Relaxed surfaces of Mg2AlBO5 (Pbam)

Miller indices refer to the conventional cell with roughly a = 9.2 Å, b = 12.0 Å, c = 3.0 Å. A slab's termination, or an adsorbate's site, needn't be the most stable one. Unless it was free, the lattice is the bulk crystal's, which may come from another functional.

A (201) slab (20 Al, 20 B, 40 Mg and 100 O atoms), relaxed in r2SCAN+rVV10:
180
Lattice="10.8466 0 0 0 12.0494 0 0 0 26.5526" pbc="T T F"
Mg 9.851 5.783 7.237
O 0.137 4.304 7.525
O 5.682 1.752 7.563
O 2.677 1.055 7.849
O 8.213 5.045 7.806
O 5.919 6.488 7.912
O 2.922 7.755 7.877
O 5.918 8.915 7.936
O 0.501 9.176 7.884
O 8.294 10.344 7.885
O 0.432 11.575 7.955
Mg 4 2.45 8.209
B 6.518 7.708 8.208
B 1.087 10.39 8.2
B 6.743 1.689 8.34
B 1.262 4.358 8.338
Mg 3.942 6.151 8.306
Mg 9.324 11.922 8.341
Mg 9.319 3.368 8.386
Mg 9.398 8.847 8.354
Mg 3.988 9.317 8.355
Al 1.09 1.253 8.507
Al 6.535 4.731 8.468
Al 1.283 7.573 8.519
O 10.317 7.009 8.609
Al 6.67 10.588 8.592
O 1.872 5.575 8.678
O 7.355 0.493 8.784
O 10.172 1.683 8.849
O 7.351 2.906 8.795
O 1.765 3.192 8.839
O 4.773 4.304 8.8
O 7.721 7.736 8.908
O 2.276 10.341 8.909
O 4.926 11.014 9.05
Mg 3.28 12.03 9.369
Mg 8.547 6.064 9.614
O 4.06 1.701 10.145
O 9.488 4.352 10.145
O 1.289 0.94 10.304
O 6.771 5.112 10.251
O 4.319 6.483 10.336
O 1.378 7.762 10.324
O 4.317 8.871 10.418
O 9.795 9.134 10.378
O 6.888 10.315 10.393
O 9.73 11.541 10.376
Al 4.935 4.641 10.748
B 4.918 7.676 10.734
B 10.353 10.364 10.743
Mg 7.75 0.023 10.789
Al 10.378 1.362 10.788
Mg 2.337 2.655 10.757
Mg 7.746 3.357 10.791
Mg 2.329 6.006 10.76
Mg 7.796 8.662 10.807
Mg 2.373 9.437 10.8
B 5.199 1.689 10.886
B 10.624 4.36 10.908
Al 5.116 10.652 10.909
Al 10.565 7.465 11.032
O 5.761 2.913 11.244
O 5.8 0.512 11.3
O 0.318 3.156 11.301
O 0.362 5.57 11.273
O 8.661 1.726 11.36
O 3.22 4.302 11.356
O 8.788 6.954 11.416
O 6.09 7.7 11.437
O 3.333 11.129 11.443
O 0.655 10.342 11.472
Mg 1.614 0.007 12.035
Mg 6.982 6.014 12.073
O 2.508 1.718 12.643
O 7.929 4.315 12.619
O 5.225 5.109 12.649
O 10.646 0.923 12.68
O 5.321 10.326 12.746
O 2.765 6.526 12.776
O 10.75 7.762 12.802
O 2.776 8.926 12.83
O 8.23 9.148 12.815
O 8.193 11.559 12.816
Al 8.859 1.379 13.182
Mg 6.183 3.39 13.238
Al 3.424 4.65 13.206
B 3.358 7.718 13.177
B 8.789 10.362 13.187
Mg 0.788 2.653 13.274
Mg 0.813 6.021 13.298
Mg 6.229 8.678 13.278
Mg 0.834 9.415 13.314
Al 3.592 10.675 13.347
Mg 6.204 12.046 13.254
B 3.659 1.693 13.375
B 9.074 4.337 13.366
Al 9.005 7.404 13.371
O 4.241 2.902 13.723
O 9.634 3.123 13.738
O 9.67 5.534 13.736
O 4.252 0.502 13.776
O 7.114 1.737 13.751
O 1.696 4.301 13.807
O 7.217 6.948 13.873
O 4.509 7.743 13.91
O 9.935 10.339 13.934
O 1.792 11.134 13.903
Mg 5.402 6.032 14.517
Mg 0.035 12.039 14.479
O 9.076 0.929 15.137
O 0.926 1.676 15.116
O 6.362 4.317 15.08
O 3.683 5.104 15.11
O 9.203 7.751 15.192
O 3.797 10.327 15.197
O 1.217 6.537 15.253
O 1.256 8.938 15.309
O 6.699 9.181 15.252
O 6.655 11.594 15.28
Al 7.298 1.44 15.52
Al 1.901 4.627 15.644
B 7.239 10.384 15.644
Mg 10.068 2.638 15.746
B 1.818 7.714 15.666
B 2.099 1.651 15.818
Mg 4.644 3.412 15.753
B 7.511 4.34 15.809
Mg 10.113 6.047 15.764
Al 7.486 7.386 15.764
Mg 4.68 8.68 15.796
Mg 10.118 9.381 15.761
Al 2.082 10.666 15.805
Mg 4.688 12.031 15.793
O 2.7 2.846 16.134
O 2.698 0.458 16.217
O 5.639 1.737 16.229
O 8.068 3.11 16.175
O 0.129 4.29 16.159
O 8.134 5.516 16.176
O 5.727 6.964 16.248
O 0.246 11.137 16.302
O 2.957 7.726 16.408
O 8.375 10.377 16.408
Mg 9.316 0.039 16.939
Mg 3.737 6.006 17.183
O 2.091 4.989 17.503
O 10.142 1.712 17.645
O 4.741 4.316 17.643
O 7.691 7.708 17.704
O 5.252 9.216 17.713
O 10.509 6.517 17.769
O 10.512 8.93 17.758
O 2.244 10.328 17.752
O 7.547 0.984 17.944
O 5.145 11.599 17.875
Al 5.734 1.548 18.033
Al 0.347 4.563 17.961
Al 5.927 7.278 18.045
Al 0.481 10.756 18.085
Mg 3.075 0.127 18.246
Mg 8.466 2.822 18.198
Mg 3.029 3.292 18.198
Mg 8.539 5.898 18.212
B 0.274 7.714 18.213
Mg 8.544 9.393 18.167
B 5.755 10.383 18.214
B 0.499 1.683 18.345
Mg 3.016 8.475 18.344
B 5.93 4.366 18.352
O 1.098 0.463 18.641
O 1.099 2.89 18.616
O 6.585 5.55 18.598
O 4.095 1.731 18.675
O 6.516 3.152 18.669
O 9.57 4.32 18.667
O 4.34 7.08 18.704
O 9.651 11.069 18.747
O 1.335 7.777 18.989
O 6.88 10.329 19.027
Mg 8.013 11.808 19.316

A (201) slab (20 Al, 20 B, 40 Mg and 100 O atoms), relaxed in r2SCAN+rVV10 with the first 68 atoms held:
180
Lattice="10.8466 0 0 0 12.0494 0 0 0 25.9663" pbc="T T F"
B 3.365 7.712 10.74
B 8.789 10.362 10.74
Mg 6.22 0 10.83
Al 8.847 1.376 10.777
Mg 0.785 2.657 10.822
Mg 6.208 3.368 10.822
Al 3.424 4.648 10.777
Mg 0.797 6.025 10.83
Mg 6.232 8.681 10.837
Mg 0.809 9.393 10.837
B 3.652 1.687 10.92
B 9.075 4.338 10.92
Al 9.016 7.401 10.883
Al 3.593 10.673 10.883
O 4.251 0.496 11.298
O 4.228 2.894 11.283
O 9.651 3.131 11.283
O 9.674 5.529 11.298
O 7.11 1.721 11.391
O 1.686 4.304 11.391
O 7.2 6.947 11.448
O 1.777 11.127 11.448
O 4.519 7.733 11.467
O 9.942 10.341 11.467
Mg 0.026 0 12.053
Mg 5.449 6.025 12.053
O 0.956 1.709 12.639
O 6.379 4.316 12.639
O 9.121 0.922 12.659
O 3.698 5.103 12.659
O 9.212 7.745 12.715
O 3.788 10.329 12.715
O 1.224 6.52 12.808
O 1.247 8.918 12.823
O 6.67 9.156 12.823
O 6.647 11.554 12.808
Al 7.305 1.376 13.223
Al 1.882 4.648 13.223
B 1.823 7.712 13.186
B 7.246 10.362 13.186
Mg 4.678 0 13.276
Mg 10.089 2.657 13.269
Mg 4.666 3.368 13.269
Mg 10.101 6.025 13.276
Al 7.474 7.401 13.33
Mg 4.69 8.681 13.284
Mg 10.113 9.393 13.284
Al 2.051 10.673 13.33
B 2.109 1.687 13.366
B 7.533 4.338 13.366
O 2.709 0.496 13.744
O 2.686 2.894 13.73
O 8.109 3.131 13.73
O 8.132 5.529 13.744
O 5.568 1.721 13.837
O 0.144 4.304 13.837
O 5.658 6.947 13.894
O 2.977 7.733 13.913
O 8.4 10.341 13.913
O 0.235 11.127 13.894
Mg 9.33 0 14.5
Mg 3.907 6.025 14.5
O 7.579 0.922 15.105
O 10.26 1.709 15.086
O 4.837 4.316 15.086
O 2.156 5.103 15.105
O 7.669 7.745 15.162
O 2.246 10.329 15.162
Mg 2.895 0.187 7.254
Mg 8.319 5.838 7.254
O 4.006 1.721 7.569
O 9.43 4.303 7.569
O 1.257 0.973 7.833
O 6.681 5.052 7.833
O 1.368 7.73 7.815
O 6.792 10.344 7.815
O 4.369 6.491 7.88
O 4.38 8.91 7.885
O 9.803 9.164 7.885
O 9.793 11.583 7.88
B 4.981 7.699 8.179
B 10.404 10.375 8.179
B 5.165 1.685 8.308
B 10.588 4.34 8.308
Mg 2.391 6.157 8.326
Mg 7.815 11.917 8.326
Mg 2.348 2.642 8.387
Mg 7.772 3.383 8.387
Mg 7.854 8.829 8.357
Mg 2.431 9.245 8.357
Al 10.421 1.246 8.455
Al 4.997 4.779 8.455
Al 10.602 7.552 8.511
Al 5.179 10.522 8.511
O 5.781 0.493 8.671
O 5.737 2.895 8.705
O 0.314 3.129 8.705
O 0.358 5.531 8.671
O 8.664 1.687 8.796
O 3.24 4.338 8.796
O 8.773 6.983 8.782
O 3.35 11.091 8.782
O 6.168 7.737 8.891
O 0.744 10.337 8.891
Mg 6.987 6.052 9.659
Mg 1.564 12.022 9.659
O 10.648 0.921 10.228
O 2.512 1.702 10.153
O 7.936 4.323 10.153
O 5.225 5.104 10.228
O 2.77 6.523 10.319
O 10.726 7.743 10.284
O 2.801 8.926 10.34
O 8.225 9.148 10.34
O 5.302 10.331 10.284
O 8.193 11.551 10.319
O 10.518 6.529 15.227
O 10.575 8.919 15.246
O 5.152 9.155 15.246
O 5.094 11.545 15.227
B 0.276 7.706 15.647
B 5.699 10.368 15.647
Al 5.78 1.408 15.682
Al 0.357 4.617 15.682
B 0.577 1.664 15.812
Mg 8.537 2.598 15.804
Mg 3.114 3.426 15.804
B 6 4.361 15.812
Mg 8.576 6.048 15.801
Al 5.962 7.409 15.814
Mg 3.139 8.684 15.819
Mg 8.563 9.39 15.819
Al 0.539 10.665 15.814
Mg 3.152 12.026 15.801
O 1.161 2.863 16.14
O 6.585 3.161 16.14
O 1.171 0.466 16.176
O 4.017 1.744 16.158
O 9.44 4.281 16.158
O 6.594 5.559 16.176
O 4.186 6.959 16.257
O 9.61 11.115 16.257
O 1.414 7.715 16.388
O 6.837 10.359 16.388
Mg 7.628 0.014 17.187
Mg 2.205 6.011 17.187
O 5.983 1.029 17.504
O 0.559 4.996 17.504
O 8.628 1.694 17.66
O 3.204 4.331 17.66
O 6.161 7.739 17.721
O 8.991 8.858 17.707
O 3.567 9.217 17.707
O 0.738 10.335 17.721
O 8.991 6.467 17.794
O 3.568 11.607 17.794
Al 4.223 1.481 17.976
Al 9.647 4.543 17.976
Al 4.423 7.259 18.059
Al 9.846 10.815 18.059
Mg 1.583 0.138 18.245
Mg 6.931 2.736 18.231
Mg 1.507 3.288 18.231
Mg 7.007 5.887 18.245
B 9.597 7.688 18.185
B 4.174 10.386 18.185
B 9.834 1.689 18.349
B 4.411 4.336 18.349
Mg 1.531 8.529 18.327
Mg 6.954 9.545 18.327
O 10.481 0.493 18.603
O 2.591 1.739 18.643
O 10.417 2.909 18.621
O 4.994 3.116 18.621
O 8.015 4.286 18.643
O 5.057 5.531 18.603
O 2.822 7.081 18.716
O 8.245 10.993 18.716
O 10.692 7.76 18.932
O 5.268 10.314 18.932

A (001) slab (16 Al, 16 B, 32 Mg and 80 O atoms), relaxed in r2SCAN+rVV10:
144
Lattice="9.1758 0 0 0 12.0494 0 0 0 25.8881" pbc="T T F"
Mg 0 0 7.212
O 0.872 1.733 7.209
O 8.304 10.316 7.209
Mg 8.962 3.333 7.311
Mg 0.213 8.716 7.311
O 7.841 4.916 7.355
O 1.334 7.134 7.355
Mg 0 6.025 8.287
O 5.618 1.574 8.381
O 3.557 10.475 8.381
O 7.68 0.354 8.509
O 3.02 3.068 8.496
O 1.023 4.308 8.54
B 2.407 4.306 8.528
B 6.769 7.743 8.528
O 8.153 7.741 8.54
O 6.156 8.981 8.496
O 1.496 11.696 8.509
B 6.961 1.569 8.55
B 2.215 10.48 8.55
Al 1.961 1.556 8.668
O 7.665 2.731 8.744
O 3.102 5.481 8.66
O 6.074 6.569 8.66
O 1.511 9.318 8.744
Al 7.215 10.494 8.668
Mg 4.588 0 8.769
Al 6.861 4.859 8.794
Al 2.315 7.19 8.794
Mg 4.552 2.676 9.797
Mg 4.623 9.374 9.797
Mg 4.588 6.025 9.941
O 3.373 0.959 9.978
O 5.63 4.312 9.999
O 3.546 7.737 9.999
O 5.802 11.091 9.978
Mg 0 0 10.076
O 0.962 1.752 10.142
Mg 9.105 3.405 10.125
Mg 0.071 8.644 10.125
O 8.214 10.298 10.142
O 8.019 5.109 10.181
O 1.156 6.94 10.181
O 5.671 1.711 11.359
O 3.145 3.142 11.415
O 6.03 8.908 11.415
O 3.504 10.338 11.359
Mg 4.588 0 11.473
O 7.747 0.497 11.473
Al 2.196 1.402 11.498
B 7.034 1.692 11.467
B 2.469 4.349 11.49
Al 6.769 4.65 11.542
O 3.178 5.543 11.509
Mg 0 6.025 11.544
O 5.998 6.507 11.509
Al 2.406 7.4 11.542
B 6.707 7.701 11.49
B 2.141 10.357 11.467
Al 6.98 10.648 11.498
O 1.428 11.552 11.473
O 7.705 2.899 11.587
O 1.103 4.321 11.56
O 8.073 7.729 11.56
O 1.471 9.15 11.587
Mg 4.573 2.658 12.847
Mg 4.603 9.392 12.847
O 3.431 0.924 12.873
O 1.044 1.723 12.945
O 5.632 4.301 12.943
Mg 4.588 6.025 12.938
O 3.543 7.748 12.943
O 8.131 10.326 12.945
O 5.745 11.125 12.873
Mg 0 0 12.951
Mg 9.161 3.367 13.041
O 8.018 5.1 13.015
O 1.157 6.949 13.015
Mg 0.015 8.682 13.041
Mg 4.588 0 14.344
Al 2.181 1.375 14.346
O 5.69 1.704 14.328
O 3.117 3.125 14.301
O 6.059 8.924 14.301
O 3.485 10.345 14.328
Al 6.994 10.674 14.346
O 7.766 0.482 14.379
B 7.056 1.676 14.398
B 2.446 4.333 14.421
Al 6.784 4.623 14.39
O 3.159 5.528 14.415
Mg 0 6.025 14.415
O 6.016 6.522 14.415
Al 2.392 7.426 14.39
B 6.729 7.717 14.421
B 2.119 10.373 14.398
O 1.41 11.567 14.379
O 7.733 2.883 14.474
O 1.084 4.314 14.529
O 8.092 7.736 14.529
O 1.442 9.166 14.474
O 3.432 0.915 15.707
O 5.55 4.273 15.746
O 3.626 7.776 15.746
O 5.744 11.134 15.707
Mg 4.517 2.62 15.763
Mg 4.588 6.025 15.812
Mg 4.659 9.43 15.763
Mg 0 0 15.947
O 1.042 1.712 15.889
O 7.961 5.066 15.91
O 1.215 6.983 15.91
O 8.134 10.337 15.889
Mg 9.14 3.349 16.091
Mg 0.036 8.7 16.091
Al 2.273 1.165 17.094
O 3.077 3.293 17.144
Mg 0 6.025 17.119
O 6.099 8.756 17.144
Al 6.903 10.884 17.094
O 7.69 0.544 17.228
Al 6.548 4.469 17.22
Al 2.627 7.58 17.22
O 1.486 11.505 17.228
O 5.611 1.716 17.348
B 2.373 4.455 17.338
B 6.802 7.594 17.338
O 3.565 10.333 17.348
B 6.995 1.718 17.36
O 7.608 2.956 17.392
O 3.092 5.671 17.379
O 6.084 6.379 17.379
O 1.568 9.093 17.392
B 2.181 10.331 17.36
O 1.03 4.45 17.507
O 8.145 7.599 17.507
Mg 4.588 0 17.601
O 3.253 1.109 18.533
O 5.922 10.94 18.533
Mg 4.375 2.691 18.577
Mg 4.801 9.358 18.577
O 5.46 4.292 18.679
Mg 4.588 6.025 18.676
O 3.716 7.758 18.679
